Relaxed structures: Pmmn Ag3Sn(100) on Fm-3m CoSi2(110)

3 cells of Ag3Sn(100) on 5 of CoSi2(110), with [001] along [001]; the film is strained by +3.9% and +2.8% in the plane and −3.1% along its normal. The learned potential PET-MAD placed the film on the substrate, for up to three pairs of terminations. DFT then relaxed up to 6 Å on each side of the interface, with the rest of the substrate held and the rest of the film rigid, and the same atoms of each slab alone.

The interface (45 Ag, 35 Co, 70 Si and 15 Sn atoms), relaxed in r2SCAN+rVV10:
165
Lattice="0 5.3079 0 -18.7664 0 0 0 0 36" pbc="T T F"
Co -15.018 0.003 6.557
Co -11.264 0.003 6.557
Co -7.511 0.003 6.557
Co -3.758 0.003 6.557
Co -0.004 0.003 6.557
Si -16.892 1.279 6.626
Si -13.139 1.279 6.626
Si -9.386 1.279 6.626
Si -5.633 1.279 6.626
Si -1.879 1.279 6.626
Si -16.893 4.032 6.621
Si -13.14 4.032 6.621
Si -9.386 4.032 6.621
Si -5.633 4.032 6.621
Si -1.88 4.032 6.621
Si -15.013 1.322 8.4
Si -11.26 1.322 8.4
Si -7.506 1.322 8.4
Si -3.753 1.322 8.4
Si 0 1.322 8.4
Co -16.89 2.656 8.426
Co -13.137 2.656 8.426
Co -9.384 2.656 8.426
Co -5.631 2.656 8.426
Co -1.877 2.656 8.426
Si -15.013 3.993 8.4
Si -11.26 3.993 8.4
Si -7.507 3.993 8.4
Si -3.753 3.993 8.4
Si 0 3.993 8.4
Co -15.015 0.001 10.267
Co -11.262 0.001 10.267
Co -7.508 0.001 10.267
Co -3.755 0.001 10.267
Co -0.002 0.001 10.267
Si -16.89 1.327 10.3
Si -13.137 1.327 10.3
Si -9.384 1.327 10.3
Si -5.63 1.327 10.3
Si -1.877 1.327 10.3
Si -16.89 3.986 10.302
Si -13.137 3.986 10.302
Si -9.383 3.986 10.302
Si -5.63 3.986 10.302
Si -1.877 3.986 10.302
Si -15.013 1.327 12.151
Si -11.26 1.327 12.151
Si -7.506 1.327 12.151
Si -3.753 1.327 12.151
Si 0 1.327 12.151
Co -16.89 2.654 12.151
Co -13.136 2.654 12.151
Co -9.383 2.654 12.151
Co -5.63 2.654 12.151
Co -1.877 2.654 12.151
Si -15.013 3.981 12.151
Si -11.26 3.981 12.151
Si -7.506 3.981 12.151
Si -3.753 3.981 12.151
Si 0 3.981 12.151
Co -15.01 0.014 14.037
Co 0.001 0.013 14.037
Si -16.888 1.349 14.036
Si -13.128 1.336 14.029
Si -9.374 1.316 14.018
Si -5.633 1.313 14.016
Si -1.88 1.333 14.028
Si -16.887 3.995 14.025
Si -13.142 3.983 14.029
Si -9.384 3.968 14.027
Si -5.625 3.967 14.026
Si -1.866 3.98 14.029
Co -11.258 5.303 14.017
Co -7.505 5.292 14.036
Co -3.75 5.3 14.018
Si -15.009 1.328 15.91
Si -11.242 1.301 15.877
Si -7.501 1.27 15.923
Si -3.76 1.295 15.877
Si 0.001 1.324 15.911
Co -9.363 2.623 15.914
Co -5.64 2.618 15.911
Co -16.886 2.699 15.923
Co -13.135 2.667 15.93
Co -1.87 2.659 15.93
Si -18.758 4.028 15.926
Si -15.013 4.031 15.928
Si -11.254 3.982 15.88
Si -7.502 3.982 15.909
Si -3.75 3.978 15.88
Si -16.887 1.31 17.61
Si -13.077 1.27 17.633
Si -9.379 4.007 17.629
Si -5.622 4.005 17.614
Si -9.403 1.284 17.717
Si -5.591 1.287 17.72
Si -1.932 1.278 17.655
Si -13.146 4.012 17.73
Si -1.859 4.014 17.709
Si -16.883 4.008 17.789
Co -11.238 5.274 17.762
Co -3.763 5.268 17.771
Co -18.758 0.041 17.853
Co -15.016 0.046 17.853
Co -7.494 5.289 17.888
Ag -10.697 1.393 19.993
Sn -7.458 1.401 20.014
Ag -4.194 1.427 19.967
Ag -18.386 3.828 20.007
Ag -15.252 3.813 19.986
Ag -12.028 3.961 20.046
Sn -0.997 1.247 20.149
Ag -16.811 1.268 20.092
Ag -8.954 3.948 20.076
Ag -5.904 3.959 20.073
Ag -2.853 3.984 20.06
Sn -13.871 1.226 20.159
Ag -9.044 2.169 22.331
Ag -5.831 2.168 22.322
Ag -2.728 2.171 22.34
Ag -18.339 2.231 22.397
Ag -15.298 2.239 22.397
Ag -12.143 2.174 22.352
Ag -13.677 4.702 22.358
Ag -1.198 4.714 22.357
Sn -16.819 4.828 22.394
Sn -10.545 4.806 22.361
Ag -7.432 4.806 22.376
Sn -4.334 4.817 22.363
Ag -16.814 1.329 24.676
Sn -13.693 1.309 24.675
Ag -10.559 1.329 24.676
Sn -7.438 1.309 24.675
Ag -4.304 1.329 24.676
Sn -1.182 1.309 24.675
Ag -18.386 3.924 24.676
Ag -15.26 3.929 24.676
Ag -12.13 3.924 24.676
Ag -9.004 3.929 24.676
Ag -5.875 3.924 24.676
Ag -2.749 3.929 24.676
Ag -18.45 2.155 26.99
Ag -15.191 2.157 26.992
Ag -12.194 2.155 26.99
Ag -8.935 2.157 26.992
Ag -5.939 2.155 26.99
Ag -2.68 2.157 26.992
Sn -16.82 4.778 27.004
Sn -10.565 4.778 27.004
Sn -4.309 4.778 27.004
Ag -13.691 4.852 26.972
Ag -7.435 4.852 26.972
Ag -1.18 4.852 26.972
Ag -16.821 1.375 29.224
Ag -10.565 1.375 29.224
Ag -4.31 1.375 29.224
Ag -18.45 3.941 29.244
Ag -15.19 3.942 29.242
Ag -12.194 3.941 29.244
Ag -8.934 3.942 29.242
Ag -5.939 3.941 29.244
Ag -2.679 3.942 29.242
Sn -13.693 1.339 29.501
Sn -7.438 1.339 29.501
Sn -1.182 1.339 29.501

The strained slab of Pmmn Ag3Sn(100) alone (45 Ag and 15 Sn atoms), relaxed in r2SCAN+rVV10:
60
Lattice="0 5.3079 0 -18.7664 0 0 0 0 23.04" pbc="T T F"
Sn -13.676 1.309 6.77
Sn -7.42 1.311 6.77
Sn -1.165 1.31 6.77
Ag -18.445 3.923 6.93
Ag -15.165 3.924 6.93
Ag -12.188 3.919 6.93
Ag -8.908 3.926 6.93
Ag -5.931 3.923 6.929
Ag -2.655 3.924 6.93
Ag -16.804 1.388 6.976
Ag -10.545 1.387 6.975
Ag -4.293 1.387 6.974
Ag -18.431 2.149 9.218
Ag -12.174 2.147 9.218
Ag -5.918 2.149 9.218
Ag -15.175 2.151 9.217
Ag -8.919 2.152 9.218
Ag -2.666 2.151 9.217
Sn -16.805 4.747 9.163
Sn -10.55 4.747 9.163
Sn -4.294 4.748 9.163
Ag -13.675 4.833 9.228
Ag -7.42 4.834 9.228
Ag -1.165 4.833 9.228
Ag -16.798 1.321 11.522
Sn -13.676 1.301 11.521
Ag -10.542 1.321 11.522
Sn -7.421 1.301 11.521
Ag -4.287 1.321 11.522
Sn -1.165 1.301 11.521
Ag -18.369 3.916 11.522
Ag -15.243 3.922 11.522
Ag -12.114 3.916 11.522
Ag -8.988 3.922 11.522
Ag -5.858 3.916 11.522
Ag -2.732 3.922 11.522
Ag -18.433 2.147 13.836
Ag -15.174 2.15 13.838
Ag -12.177 2.147 13.836
Ag -8.919 2.15 13.838
Ag -5.922 2.147 13.836
Ag -2.663 2.15 13.838
Ag -13.674 4.844 13.818
Ag -7.418 4.844 13.818
Ag -1.163 4.844 13.818
Sn -16.803 4.77 13.85
Sn -10.548 4.77 13.85
Sn -4.293 4.77 13.85
Ag -16.804 1.367 16.07
Ag -10.549 1.367 16.07
Ag -4.293 1.367 16.07
Ag -18.433 3.934 16.09
Ag -15.173 3.934 16.088
Ag -12.177 3.934 16.09
Ag -8.918 3.934 16.088
Ag -5.922 3.934 16.09
Ag -2.662 3.934 16.088
Sn -13.677 1.332 16.348
Sn -7.421 1.332 16.348
Sn -1.166 1.332 16.348
